Relaxed structures: BaTiN2

In BaTiN2, a fraction x of the N atoms was replaced by P. Every composition used one cell of 16 atoms with 8 of these sites, and the atoms and the lattice relaxed.

BaTiN2 (P4/nmm), relaxed in PBEsol (VASP):
{"group": "P4/nmm", "origin": 2, "cell": {"a": 3.957, "c": 7.942}, "sites": [["Ba", "2c", 0.25, 0.25, 0.6689], ["N", "2a", 0.25, 0.75, 0], ["N", "2c", 0.25, 0.25, 0.3071], ["Ti", "2c", 0.25, 0.25, 0.0787]]}

Ba2Ti2PN3 (Imma), unstable to distortion according to a learned potential, relaxed in PBEsol (VASP):
{"group": "Imma", "cell": {"a": 5.761, "b": 5.802, "c": 16.808}, "sites": [["Ba", "4e", 0, 0.25, 0.1734], ["Ba", "4e", 0, 0.25, 0.6476], ["N", "4e", 0, 0.25, 0.3562], ["N", "8f", 0.247, 0, 0], ["P", "4e", 0, 0.25, 0.8318], ["Ti", "4e", 0, 0.25, 0.4622], ["Ti", "4e", 0, 0.25, 0.9723]]}

BaTiPN (P4/nmm), relaxed in r2SCAN (VASP):
{"group": "P4/nmm", "origin": 2, "cell": {"a": 4.238, "c": 9.041}, "sites": [["Ba", "2c", 0.25, 0.25, 0.682], ["N", "2a", 0.25, 0.75, 0], ["P", "2c", 0.25, 0.25, 0.3111], ["Ti", "2c", 0.25, 0.25, 0.0547]]}

BaTiPN (P4/nmm), relaxed in PBEsol (VASP):
{"group": "P4/nmm", "origin": 2, "cell": {"a": 4.195, "c": 8.829}, "sites": [["Ba", "2c", 0.25, 0.25, 0.6847], ["N", "2a", 0.25, 0.75, 0], ["P", "2c", 0.25, 0.25, 0.3159], ["Ti", "2c", 0.25, 0.25, 0.053]]}

Ba4Ti4P7N (I-42m), relaxed in PBEsol (VASP):
{"group": "I-42m", "cell": {"a": 6.44, "c": 17.941}, "sites": [["Ba", "8i", 0.2334, 0.2334, 0.3422], ["N", "2a", 0, 0, 0], ["P", "2b", 0, 0, 0.5], ["P", "4c", 0, 0.5, 0], ["P", "8i", 0.2315, 0.2315, 0.1639], ["Ti", "8i", 0.2205, 0.2205, 0.037]]}

BaTiP2 (P4/nmm), relaxed in r2SCAN (VASP):
{"group": "P4/nmm", "origin": 2, "cell": {"a": 4.732, "c": 9.161}, "sites": [["Ba", "2c", 0.25, 0.25, 0.6846], ["P", "2a", 0.25, 0.75, 0], ["P", "2c", 0.25, 0.25, 0.3296], ["Ti", "2c", 0.25, 0.25, 0.0819]]}
